Relaxed structures from a DFT study of the reaction PH2* → PH* + H* (decomposition of an adsorbed fragment; the group's H moves to a surface Si atom that is two bonds from its site, and its P atom bonds to a surface Si atom that is two bonds from its site) at the two atoms of one dimer (Ge-PH2 and Ge-H) on otherwise clean Si(001)-2×1

They can include metastable forms and reference structures, such as a clean host or a free molecule. Learned potentials proposed many of the starting structures, and made any amorphous part.

A slab (Ge2H35PSi110), relaxed in r2SCAN+rVV10 with the first 64 atoms held:
148
Lattice="15.3748 0 0 0 15.3748 0 0 0 25" pbc="T T F"
H 1.922 0.789 6
H 5.766 0.789 6
H 9.609 0.789 6
H 13.453 0.789 6
H 1.922 3.055 6
H 5.766 3.055 6
H 9.609 3.055 6
H 13.453 3.055 6
H 1.922 4.633 6
H 5.766 4.633 6
H 9.609 4.633 6
H 13.453 4.633 6
H 1.922 6.899 6
H 5.766 6.899 6
H 9.609 6.899 6
H 13.453 6.899 6
H 1.922 8.476 6
H 5.766 8.476 6
H 9.609 8.476 6
H 13.453 8.476 6
H 1.922 10.742 6
H 5.766 10.742 6
H 9.609 10.742 6
H 13.453 10.742 6
H 1.922 12.32 6
H 5.766 12.32 6
H 9.609 12.32 6
H 13.453 12.32 6
H 1.922 14.586 6
H 5.766 14.586 6
H 9.609 14.586 6
H 13.453 14.586 6
Si 1.922 1.922 6.968
Si 5.766 1.922 6.968
Si 9.609 1.922 6.968
Si 13.453 1.922 6.968
Si 1.922 5.766 6.968
Si 5.766 5.766 6.968
Si 9.609 5.766 6.968
Si 13.453 5.766 6.968
Si 1.922 9.609 6.968
Si 5.766 9.609 6.968
Si 9.609 9.609 6.968
Si 13.453 9.609 6.968
Si 1.922 13.453 6.968
Si 5.766 13.453 6.968
Si 9.609 13.453 6.968
Si 13.453 13.453 6.968
Si 0 1.922 8.327
Si 3.844 1.922 8.327
Si 7.687 1.922 8.327
Si 11.531 1.922 8.327
Si 0 5.766 8.327
Si 3.844 5.766 8.327
Si 7.687 5.766 8.327
Si 11.531 5.766 8.327
Si 0 9.609 8.327
Si 3.844 9.609 8.327
Si 7.687 9.609 8.327
Si 11.531 9.609 8.327
Si 0 13.453 8.327
Si 3.844 13.453 8.327
Si 7.687 13.453 8.327
Si 11.531 13.453 8.327
Si 3.901 0.003 9.686
Si 7.664 0.001 9.7
Si 11.541 0.008 9.72
Si 15.336 0.003 9.69
Si 3.864 3.835 9.673
Si 7.655 3.834 9.688
Si 11.592 3.826 9.657
Si 15.336 3.84 9.67
Si 3.891 7.695 9.663
Si 7.663 7.693 9.671
Si 11.606 7.705 9.666
Si 15.357 7.689 9.685
Si 3.865 11.529 9.692
Si 7.633 11.529 9.698
Si 11.524 11.527 9.707
Si 15.312 11.53 9.675
Si 1.938 -0.001 10.936
Si 1.906 3.843 10.94
Si 9.649 3.795 10.91
Si 1.951 7.687 10.939
Si 9.644 7.739 10.895
Si 1.888 11.528 10.938
Si 9.583 0.026 11.038
Si 9.56 11.506 11.012
Si 5.74 3.824 11.111
Si 13.464 3.841 11.115
Si 5.768 7.706 11.099
Si 13.48 7.693 11.138
Si 13.429 11.524 11.128
Si 5.786 0.01 11.156
Si 13.451 0.011 11.155
Si 5.745 11.523 11.159
Si 9.745 5.771 12.07
Si 1.92 1.92 12.264
Si 1.947 5.765 12.268
Si 1.908 9.608 12.267
Si 9.564 9.571 12.348
Si 9.582 13.447 12.337
Si 1.907 13.452 12.261
Si 9.568 1.962 12.394
Si 5.741 5.768 12.446
Si 13.491 5.754 12.514
Si 13.463 13.445 12.536
Si 5.761 1.94 12.575
Si 13.466 1.947 12.557
Si 5.754 9.589 12.563
Si 13.441 9.613 12.55
Si 5.73 13.454 12.557
Si 7.882 5.741 13.386
Si 11.446 5.711 13.685
Si 3.726 1.815 13.8
Si 0.115 2.045 13.808
Si 0.125 5.657 13.789
Si 3.772 5.875 13.8
Si 3.723 9.496 13.799
Si 11.407 9.613 13.799
Si 0.094 9.715 13.803
Si 0.102 13.346 13.803
Si 11.448 13.392 13.786
Si 3.709 13.564 13.804
Si 11.469 2.044 13.867
Si 7.734 2.089 13.923
Si 7.742 9.533 13.883
Si 7.717 13.413 13.864
Si 0.98 0.007 14.537
Si 2.866 3.853 14.532
Si 0.992 7.687 14.533
Si 2.842 11.526 14.538
Si 10.692 0.031 14.656
Si 8.419 0.039 14.829
Si 8.433 4.143 14.979
Ge 8.371 7.406 14.991
Ge 10.856 7.615 14.998
Si 8.369 11.488 15.02
Si 10.777 11.514 15.035
Si 10.833 3.943 15.086
Si 3.203 0.004 15.266
Si 0.643 3.858 15.266
Si 3.22 7.684 15.261
Si 0.621 11.529 15.258
H 6.395 5.67 16.2
H 11.413 7.556 16.428
H 11.327 11.519 16.42
P 7.749 5.678 16.66

A slab (Ge2H35PSi110), relaxed in r2SCAN+rVV10 with the first 64 atoms held:
148
Lattice="15.3748 0 0 0 15.3748 0 0 0 25" pbc="T T F"
H 1.922 0.789 6
H 5.766 0.789 6
H 9.609 0.789 6
H 13.453 0.789 6
H 1.922 3.055 6
H 5.766 3.055 6
H 9.609 3.055 6
H 13.453 3.055 6
H 1.922 4.633 6
H 5.766 4.633 6
H 9.609 4.633 6
H 13.453 4.633 6
H 1.922 6.899 6
H 5.766 6.899 6
H 9.609 6.899 6
H 13.453 6.899 6
H 1.922 8.476 6
H 5.766 8.476 6
H 9.609 8.476 6
H 13.453 8.476 6
H 1.922 10.742 6
H 5.766 10.742 6
H 9.609 10.742 6
H 13.453 10.742 6
H 1.922 12.32 6
H 5.766 12.32 6
H 9.609 12.32 6
H 13.453 12.32 6
H 1.922 14.586 6
H 5.766 14.586 6
H 9.609 14.586 6
H 13.453 14.586 6
Si 1.922 1.922 6.968
Si 5.766 1.922 6.968
Si 9.609 1.922 6.968
Si 13.453 1.922 6.968
Si 1.922 5.766 6.968
Si 5.766 5.766 6.968
Si 9.609 5.766 6.968
Si 13.453 5.766 6.968
Si 1.922 9.609 6.968
Si 5.766 9.609 6.968
Si 9.609 9.609 6.968
Si 13.453 9.609 6.968
Si 1.922 13.453 6.968
Si 5.766 13.453 6.968
Si 9.609 13.453 6.968
Si 13.453 13.453 6.968
Si 0 1.922 8.327
Si 3.844 1.922 8.327
Si 7.687 1.922 8.327
Si 11.531 1.922 8.327
Si 0 5.766 8.327
Si 3.844 5.766 8.327
Si 7.687 5.766 8.327
Si 11.531 5.766 8.327
Si 0 9.609 8.327
Si 3.844 9.609 8.327
Si 7.687 9.609 8.327
Si 11.531 9.609 8.327
Si 0 13.453 8.327
Si 3.844 13.453 8.327
Si 7.687 13.453 8.327
Si 11.531 13.453 8.327
Si 3.902 0.004 9.687
Si 7.669 0.004 9.702
Si 11.544 0.008 9.719
Si 15.338 0.002 9.692
Si 3.864 3.835 9.674
Si 7.647 3.839 9.68
Si 11.585 3.828 9.657
Si 15.333 3.84 9.67
Si 3.891 7.695 9.664
Si 7.665 7.693 9.673
Si 11.602 7.705 9.669
Si 15.358 7.69 9.683
Si 3.866 11.528 9.694
Si 7.635 11.527 9.697
Si 11.527 11.522 9.703
Si 15.31 11.53 9.678
Si 1.94 -0.001 10.938
Si 1.904 3.843 10.94
Si 9.634 3.799 10.901
Si 1.951 7.689 10.939
Si 9.643 7.74 10.908
Si 1.888 11.532 10.939
Si 9.591 0.026 11.039
Si 9.567 11.502 11.003
Si 5.74 3.821 11.114
Si 13.457 3.834 11.114
Si 5.769 7.708 11.1
Si 13.481 7.696 11.134
Si 13.426 11.528 11.133
Si 5.787 0.01 11.154
Si 13.452 0.004 11.155
Si 5.749 11.524 11.159
Si 9.74 5.767 12.077
Si 1.917 1.92 12.265
Si 1.949 5.766 12.265
Si 1.908 9.61 12.267
Si 9.586 13.436 12.313
Si 1.909 13.454 12.267
Si 9.568 1.982 12.376
Si 5.736 5.769 12.445
Si 9.561 9.573 12.356
Si 13.506 5.754 12.504
Si 13.448 13.445 12.55
Si 5.764 1.935 12.58
Si 13.458 1.938 12.556
Si 5.754 9.589 12.568
Si 13.443 9.612 12.551
Si 5.743 13.456 12.554
Si 7.873 5.746 13.391
Si 11.466 5.744 13.677
Si 3.726 1.811 13.801
Si 0.11 2.038 13.805
Si 11.438 1.969 13.832
Si 0.131 5.657 13.789
Si 3.768 5.874 13.8
Si 3.721 9.498 13.8
Si 11.41 9.61 13.801
Si 0.096 9.717 13.806
Si 0.097 13.345 13.805
Si 7.757 13.432 13.817
Si 11.416 13.418 13.793
Si 3.719 13.563 13.804
Si 7.747 2.052 13.928
Si 7.737 9.527 13.905
Si 0.98 0.001 14.539
Si 2.865 3.849 14.532
Si 0.994 7.69 14.533
Si 2.845 11.529 14.54
Si 8.437 0.027 14.891
Si 10.737 0.004 14.86
Si 10.776 3.916 14.937
Si 8.388 4.131 14.974
Ge 8.371 7.403 15.002
Ge 10.855 7.621 15.007
Si 8.398 11.502 14.992
Si 10.799 11.515 15.033
Si 3.203 0.002 15.267
Si 0.642 3.853 15.26
Si 3.22 7.684 15.262
Si 0.621 11.531 15.263
H 6.404 5.671 16.247
H 11.42 7.552 16.433
H 11.334 11.518 16.424
P 7.769 5.673 16.671

A slab (Ge2H35PSi110), relaxed in r2SCAN+rVV10 with the first 64 atoms held:
148
Lattice="15.3748 0 0 0 15.3748 0 0 0 25" pbc="T T F"
H 1.922 0.789 6
H 5.766 0.789 6
H 9.609 0.789 6
H 13.453 0.789 6
H 1.922 3.055 6
H 5.766 3.055 6
H 9.609 3.055 6
H 13.453 3.055 6
H 1.922 4.633 6
H 5.766 4.633 6
H 9.609 4.633 6
H 13.453 4.633 6
H 1.922 6.899 6
H 5.766 6.899 6
H 9.609 6.899 6
H 13.453 6.899 6
H 1.922 8.476 6
H 5.766 8.476 6
H 9.609 8.476 6
H 13.453 8.476 6
H 1.922 10.742 6
H 5.766 10.742 6
H 9.609 10.742 6
H 13.453 10.742 6
H 1.922 12.32 6
H 5.766 12.32 6
H 9.609 12.32 6
H 13.453 12.32 6
H 1.922 14.586 6
H 5.766 14.586 6
H 9.609 14.586 6
H 13.453 14.586 6
Si 1.922 1.922 6.968
Si 5.766 1.922 6.968
Si 9.609 1.922 6.968
Si 13.453 1.922 6.968
Si 1.922 5.766 6.968
Si 5.766 5.766 6.968
Si 9.609 5.766 6.968
Si 13.453 5.766 6.968
Si 1.922 9.609 6.968
Si 5.766 9.609 6.968
Si 9.609 9.609 6.968
Si 13.453 9.609 6.968
Si 1.922 13.453 6.968
Si 5.766 13.453 6.968
Si 9.609 13.453 6.968
Si 13.453 13.453 6.968
Si 0 1.922 8.327
Si 3.844 1.922 8.327
Si 7.687 1.922 8.327
Si 11.531 1.922 8.327
Si 0 5.766 8.327
Si 3.844 5.766 8.327
Si 7.687 5.766 8.327
Si 11.531 5.766 8.327
Si 0 9.609 8.327
Si 3.844 9.609 8.327
Si 7.687 9.609 8.327
Si 11.531 9.609 8.327
Si 0 13.453 8.327
Si 3.844 13.453 8.327
Si 7.687 13.453 8.327
Si 11.531 13.453 8.327
Si 3.904 0.003 9.689
Si 7.668 0.003 9.695
Si 11.563 0.01 9.709
Si 15.341 0.001 9.692
Si 3.856 3.835 9.673
Si 7.636 3.841 9.674
Si 11.579 3.826 9.662
Si 15.324 3.839 9.675
Si 3.899 7.697 9.669
Si 7.67 7.692 9.675
Si 11.611 7.702 9.664
Si 15.364 7.69 9.683
Si 3.865 11.528 9.694
Si 7.631 11.526 9.698
Si 11.523 11.522 9.707
Si 15.307 11.532 9.683
Si 1.943 -0.001 10.94
Si 1.897 3.842 10.941
Si 9.615 3.801 10.893
Si 1.957 7.691 10.941
Si 9.655 7.729 10.899
Si 1.887 11.533 10.941
Si 9.605 0.028 11.004
Si 9.56 11.498 11.009
Si 5.733 3.823 11.11
Si 13.447 3.827 11.127
Si 5.779 7.715 11.113
Si 13.487 7.693 11.134
Si 13.417 11.537 11.143
Si 5.794 0.006 11.155
Si 13.46 0.007 11.16
Si 5.746 11.524 11.163
Si 9.742 5.764 12.083
Si 1.911 1.92 12.267
Si 9.584 1.969 12.346
Si 1.949 5.766 12.265
Si 1.917 9.612 12.269
Si 1.915 13.454 12.269
Si 9.586 13.451 12.299
Si 5.74 5.766 12.447
Si 9.546 9.556 12.356
Si 13.503 5.755 12.51
Si 13.455 9.613 12.547
Si 5.763 1.935 12.57
Si 13.426 1.929 12.577
Si 5.773 9.598 12.587
Si 5.758 13.456 12.562
Si 13.437 13.453 12.566
Si 7.876 5.755 13.397
Si 11.461 5.731 13.685
Si 3.726 1.812 13.799
Si 11.384 1.896 13.844
Si 0.097 2.033 13.806
Si 0.131 5.657 13.791
Si 3.77 5.874 13.8
Si 3.73 9.503 13.804
Si 11.427 9.568 13.804
Si 0.105 9.718 13.809
Si 0.1 13.348 13.806
Si 7.776 13.365 13.833
Si 3.728 13.561 13.809
Si 11.405 13.559 13.828
Si 7.746 2.066 13.918
Si 7.762 9.604 13.936
Si 0.984 0.004 14.54
Si 2.866 3.849 14.529
Si 0.999 7.688 14.534
Si 2.85 11.531 14.546
Si 8.675 0.019 14.593
Si 10.484 11.551 14.568
Si 10.817 3.886 14.977
Si 8.425 4.139 14.967
Ge 8.335 7.431 15.006
Ge 10.819 7.599 15.023
Si 10.893 0.026 15.233
Si 3.208 0.003 15.266
Si 0.644 3.849 15.258
Si 3.225 7.686 15.261
Si 0.624 11.534 15.265
Si 8.277 11.522 15.255
H 6.41 5.645 16.248
H 11.341 3.982 16.371
H 11.408 7.56 16.44
P 7.776 5.662 16.67

A slab (Ge2H35PSi110), relaxed in r2SCAN+rVV10 with the first 64 atoms held:
148
Lattice="15.3748 0 0 0 15.3748 0 0 0 25" pbc="T T F"
H 1.922 0.789 6
H 5.766 0.789 6
H 9.609 0.789 6
H 13.453 0.789 6
H 1.922 3.055 6
H 5.766 3.055 6
H 9.609 3.055 6
H 13.453 3.055 6
H 1.922 4.633 6
H 5.766 4.633 6
H 9.609 4.633 6
H 13.453 4.633 6
H 1.922 6.899 6
H 5.766 6.899 6
H 9.609 6.899 6
H 13.453 6.899 6
H 1.922 8.476 6
H 5.766 8.476 6
H 9.609 8.476 6
H 13.453 8.476 6
H 1.922 10.742 6
H 5.766 10.742 6
H 9.609 10.742 6
H 13.453 10.742 6
H 1.922 12.32 6
H 5.766 12.32 6
H 9.609 12.32 6
H 13.453 12.32 6
H 1.922 14.586 6
H 5.766 14.586 6
H 9.609 14.586 6
H 13.453 14.586 6
Si 1.922 1.922 6.968
Si 5.766 1.922 6.968
Si 9.609 1.922 6.968
Si 13.453 1.922 6.968
Si 1.922 5.766 6.968
Si 5.766 5.766 6.968
Si 9.609 5.766 6.968
Si 13.453 5.766 6.968
Si 1.922 9.609 6.968
Si 5.766 9.609 6.968
Si 9.609 9.609 6.968
Si 13.453 9.609 6.968
Si 1.922 13.453 6.968
Si 5.766 13.453 6.968
Si 9.609 13.453 6.968
Si 13.453 13.453 6.968
Si 0 1.922 8.327
Si 3.844 1.922 8.327
Si 7.687 1.922 8.327
Si 11.531 1.922 8.327
Si 0 5.766 8.327
Si 3.844 5.766 8.327
Si 7.687 5.766 8.327
Si 11.531 5.766 8.327
Si 0 9.609 8.327
Si 3.844 9.609 8.327
Si 7.687 9.609 8.327
Si 11.531 9.609 8.327
Si 0 13.453 8.327
Si 3.844 13.453 8.327
Si 7.687 13.453 8.327
Si 11.531 13.453 8.327
Si 3.906 0.003 9.685
Si 7.683 0.012 9.711
Si 11.558 0.011 9.72
Si 3.859 3.835 9.67
Si 7.635 3.839 9.674
Si 11.581 3.826 9.658
Si 15.334 3.837 9.668
Si 3.889 7.696 9.665
Si 7.657 7.691 9.667
Si 11.596 7.704 9.671
Si 15.356 7.692 9.681
Si 3.868 11.528 9.698
Si 7.639 11.527 9.699
Si 11.532 11.523 9.705
Si 15.309 11.531 9.681
Si 15.344 15.373 9.692
Si 1.904 3.842 10.939
Si 9.619 3.813 10.89
Si 1.948 7.692 10.939
Si 9.63 7.768 10.901
Si 1.887 11.531 10.943
Si 1.946 15.367 10.938
Si 9.572 11.507 11.004
Si 9.618 0.032 11.052
Si 5.733 3.823 11.112
Si 13.455 3.822 11.111
Si 5.767 7.72 11.101
Si 13.481 7.708 11.132
Si 13.428 11.526 11.142
Si 5.753 11.52 11.163
Si 5.794 15.373 11.151
Si 13.463 15.351 11.162
Si 9.704 5.786 12.053
Si 1.92 1.917 12.257
Si 1.943 5.766 12.26
Si 1.91 9.609 12.272
Si 9.632 13.44 12.323
Si 1.917 13.452 12.275
Si 9.567 2.02 12.398
Si 5.716 5.775 12.437
Si 9.576 9.58 12.369
Si 13.482 1.918 12.546
Si 13.526 5.751 12.475
Si 5.745 1.927 12.566
Si 5.776 9.591 12.584
Si 13.422 9.614 12.564
Si 13.424 13.428 12.58
Si 5.764 13.453 12.56
Si 7.848 5.766 13.389
Si 11.478 5.78 13.619
Si 3.719 1.806 13.803
Si 0.124 2.024 13.805
Si 0.132 5.656 13.789
Si 3.757 5.878 13.8
Si 3.73 9.499 13.797
Si 0.088 9.719 13.803
Si 11.4 9.695 13.828
Si 0.094 13.333 13.808
Si 7.792 13.37 13.808
Si 3.734 13.557 13.806
Si 11.495 1.825 13.875
Si 7.704 2.048 13.942
Si 7.766 9.567 13.926
Si 11.403 13.316 13.853
Si 2.86 3.848 14.525
Si 0.988 7.695 14.529
Si 2.854 11.527 14.542
Si 0.987 15.357 14.54
Si 8.631 0.013 14.611
Si 10.663 3.846 14.569
Si 8.336 4.13 14.962
Ge 8.39 7.416 14.991
Ge 10.871 7.644 14.988
Si 8.527 11.496 15.089
Si 10.867 15.294 15.054
Si 0.639 3.847 15.258
Si 3.215 7.688 15.26
Si 0.63 11.524 15.263
Si 10.938 11.49 15.296
Si 3.211 15.369 15.269
H 6.478 5.661 16.348
H 11.422 7.492 16.415
H 7.854 11.58 16.419
P 7.866 5.682 16.688

A slab (Ge2H35PSi110), relaxed in r2SCAN+rVV10 with the first 64 atoms held:
148
Lattice="15.3748 0 0 0 15.3748 0 0 0 25" pbc="T T F"
H 1.922 0.789 6
H 5.766 0.789 6
H 9.609 0.789 6
H 13.453 0.789 6
H 1.922 3.055 6
H 5.766 3.055 6
H 9.609 3.055 6
H 13.453 3.055 6
H 1.922 4.633 6
H 5.766 4.633 6
H 9.609 4.633 6
H 13.453 4.633 6
H 1.922 6.899 6
H 5.766 6.899 6
H 9.609 6.899 6
H 13.453 6.899 6
H 1.922 8.476 6
H 5.766 8.476 6
H 9.609 8.476 6
H 13.453 8.476 6
H 1.922 10.742 6
H 5.766 10.742 6
H 9.609 10.742 6
H 13.453 10.742 6
H 1.922 12.32 6
H 5.766 12.32 6
H 9.609 12.32 6
H 13.453 12.32 6
H 1.922 14.586 6
H 5.766 14.586 6
H 9.609 14.586 6
H 13.453 14.586 6
Si 1.922 1.922 6.968
Si 5.766 1.922 6.968
Si 9.609 1.922 6.968
Si 13.453 1.922 6.968
Si 1.922 5.766 6.968
Si 5.766 5.766 6.968
Si 9.609 5.766 6.968
Si 13.453 5.766 6.968
Si 1.922 9.609 6.968
Si 5.766 9.609 6.968
Si 9.609 9.609 6.968
Si 13.453 9.609 6.968
Si 1.922 13.453 6.968
Si 5.766 13.453 6.968
Si 9.609 13.453 6.968
Si 13.453 13.453 6.968
Si 0 1.922 8.327
Si 3.844 1.922 8.327
Si 7.687 1.922 8.327
Si 11.531 1.922 8.327
Si 0 5.766 8.327
Si 3.844 5.766 8.327
Si 7.687 5.766 8.327
Si 11.531 5.766 8.327
Si 0 9.609 8.327
Si 3.844 9.609 8.327
Si 7.687 9.609 8.327
Si 11.531 9.609 8.327
Si 0 13.453 8.327
Si 3.844 13.453 8.327
Si 7.687 13.453 8.327
Si 11.531 13.453 8.327
Si 3.91 0 9.687
Si 7.684 0.013 9.714
Si 11.564 0.011 9.715
Si 3.857 3.834 9.668
Si 7.631 3.838 9.671
Si 11.582 3.826 9.656
Si 15.331 3.836 9.668
Si 3.894 7.697 9.666
Si 7.66 7.693 9.672
Si 11.603 7.702 9.665
Si 15.361 7.691 9.68
Si 3.864 11.528 9.697
Si 7.63 11.527 9.7
Si 11.517 11.526 9.711
Si 15.302 11.531 9.683
Si 15.348 15.373 9.689
Si 1.901 3.841 10.937
Si 9.617 3.819 10.883
Si 1.952 7.692 10.939
Si 9.641 7.778 10.896
Si 1.882 11.53 10.94
Si 1.948 15.366 10.938
Si 9.627 0.033 11.046
Si 9.555 11.523 11.016
Si 5.729 3.818 11.108
Si 13.453 3.817 11.113
Si 5.77 7.723 11.108
Si 13.484 7.703 11.126
Si 13.416 11.527 11.145
Si 5.744 11.52 11.165
Si 5.796 15.362 11.158
Si 13.467 15.352 11.154
Si 9.694 5.794 12.044
Si 1.917 1.917 12.257
Si 1.941 5.764 12.259
Si 1.911 9.609 12.272
Si 1.911 13.449 12.274
Si 9.587 13.46 12.342
Si 9.567 2.03 12.39
Si 5.713 5.769 12.431
Si 9.548 9.585 12.368
Si 13.474 1.91 12.547
Si 13.523 5.749 12.474
Si 5.741 1.922 12.559
Si 5.785 9.597 12.591
Si 13.427 9.607 12.559
Si 5.77 13.442 12.575
Si 13.42 13.434 12.578
Si 7.841 5.761 13.387
Si 11.469 5.759 13.608
Si 3.718 1.804 13.802
Si 0.119 2.022 13.803
Si 0.129 5.652 13.788
Si 3.756 5.873 13.797
Si 3.732 9.501 13.797
Si 11.394 9.613 13.811
Si 0.088 9.715 13.803
Si 0.089 13.333 13.808
Si 11.386 13.41 13.834
Si 3.729 13.551 13.805
Si 11.488 1.771 13.88
Si 7.707 2.016 13.92
Si 7.769 9.648 13.938
Si 7.766 13.284 13.88
Si 2.858 3.845 14.524
Si 10.657 3.804 14.53
Si 0.99 7.69 14.528
Si 2.846 11.524 14.545
Si 0.985 15.357 14.539
Si 8.615 15.331 14.6
Si 8.335 4.104 14.941
Ge 8.337 7.434 14.986
Ge 10.82 7.599 14.992
Si 10.71 11.496 15.061
Si 10.858 15.299 15.163
Si 0.635 3.844 15.258
Si 3.216 7.686 15.255
Si 0.621 11.522 15.264
Si 3.208 15.365 15.265
Si 8.287 11.486 15.358
H 6.48 5.612 16.349
H 11.411 7.474 16.403
H 11.392 11.498 16.39
P 7.871 5.648 16.673

A slab (Ge2H35PSi110), relaxed in r2SCAN+rVV10 with the first 64 atoms held:
148
Lattice="15.3748 0 0 0 15.3748 0 0 0 25" pbc="T T F"
H 1.922 0.789 6
H 5.766 0.789 6
H 9.609 0.789 6
H 13.453 0.789 6
H 1.922 3.055 6
H 5.766 3.055 6
H 9.609 3.055 6
H 13.453 3.055 6
H 1.922 4.633 6
H 5.766 4.633 6
H 9.609 4.633 6
H 13.453 4.633 6
H 1.922 6.899 6
H 5.766 6.899 6
H 9.609 6.899 6
H 13.453 6.899 6
H 1.922 8.476 6
H 5.766 8.476 6
H 9.609 8.476 6
H 13.453 8.476 6
H 1.922 10.742 6
H 5.766 10.742 6
H 9.609 10.742 6
H 13.453 10.742 6
H 1.922 12.32 6
H 5.766 12.32 6
H 9.609 12.32 6
H 13.453 12.32 6
H 1.922 14.586 6
H 5.766 14.586 6
H 9.609 14.586 6
H 13.453 14.586 6
Si 1.922 1.922 6.968
Si 5.766 1.922 6.968
Si 9.609 1.922 6.968
Si 13.453 1.922 6.968
Si 1.922 5.766 6.968
Si 5.766 5.766 6.968
Si 9.609 5.766 6.968
Si 13.453 5.766 6.968
Si 1.922 9.609 6.968
Si 5.766 9.609 6.968
Si 9.609 9.609 6.968
Si 13.453 9.609 6.968
Si 1.922 13.453 6.968
Si 5.766 13.453 6.968
Si 9.609 13.453 6.968
Si 13.453 13.453 6.968
Si 0 1.922 8.327
Si 3.844 1.922 8.327
Si 7.687 1.922 8.327
Si 11.531 1.922 8.327
Si 0 5.766 8.327
Si 3.844 5.766 8.327
Si 7.687 5.766 8.327
Si 11.531 5.766 8.327
Si 0 9.609 8.327
Si 3.844 9.609 8.327
Si 7.687 9.609 8.327
Si 11.531 9.609 8.327
Si 0 13.453 8.327
Si 3.844 13.453 8.327
Si 7.687 13.453 8.327
Si 11.531 13.453 8.327
Si 15.341 -0.001 9.693
Si 3.866 3.847 9.695
Si 7.631 3.849 9.699
Si 15.307 3.843 9.683
Si 11.523 3.853 9.707
Si 3.9 7.678 9.67
Si 7.67 7.682 9.676
Si 11.611 7.672 9.665
Si 15.364 7.685 9.684
Si 3.856 11.539 9.674
Si 7.635 11.534 9.674
Si 11.579 11.548 9.662
Si 15.324 11.536 9.675
Si 3.904 15.372 9.689
Si 7.668 15.372 9.696
Si 11.562 15.365 9.709
Si 1.943 0.002 10.94
Si 1.887 3.842 10.941
Si 9.655 7.646 10.9
Si 1.957 7.685 10.941
Si 1.897 11.532 10.941
Si 9.615 11.573 10.893
Si 9.56 3.877 11.01
Si 9.605 15.348 11.004
Si 13.417 3.838 11.143
Si 5.779 7.66 11.114
Si 13.487 7.682 11.134
Si 13.447 11.548 11.127
Si 5.734 11.551 11.11
Si 5.746 3.851 11.164
Si 5.794 15.369 11.156
Si 13.459 15.368 11.16
Si 9.742 9.611 12.083
Si 1.916 1.922 12.27
Si 9.586 1.924 12.3
Si 1.917 5.764 12.269
Si 1.948 9.609 12.266
Si 9.584 13.406 12.345
Si 1.911 13.455 12.267
Si 9.546 5.819 12.356
Si 5.74 9.608 12.447
Si 13.456 5.762 12.548
Si 13.503 9.62 12.509
Si 5.758 1.919 12.562
Si 13.437 1.922 12.565
Si 5.773 5.776 12.588
Si 5.762 13.44 12.571
Si 13.426 13.446 12.577
Si 7.877 9.619 13.398
Si 11.461 9.644 13.686
Si 3.728 1.816 13.81
Si 11.406 1.816 13.829
Si 0.099 2.025 13.806
Si 7.775 2.009 13.834
Si 0.105 5.655 13.809
Si 11.427 5.807 13.804
Si 3.729 5.874 13.804
Si 3.77 9.503 13.8
Si 0.13 9.717 13.791
Si 0.097 13.34 13.805
Si 11.384 13.48 13.844
Si 3.725 13.565 13.799
Si 7.762 5.771 13.937
Si 7.746 13.308 13.917
Si 2.851 3.846 14.548
Si 0.999 7.686 14.534
Si 2.864 11.528 14.53
Si 0.984 15.369 14.539
Si 10.486 3.824 14.57
Si 8.673 15.355 14.593
Ge 10.819 7.776 15.023
Ge 8.335 7.944 15.007
Si 8.427 11.236 14.967
Si 10.819 11.49 14.977
Si 10.892 15.349 15.233
Si 3.208 -0.001 15.267
Si 0.624 3.839 15.265
Si 8.277 3.853 15.255
Si 3.225 7.691 15.26
Si 0.642 11.524 15.258
H 6.411 9.731 16.249
H 11.409 7.816 16.44
H 11.343 11.394 16.372
P 7.776 9.713 16.67
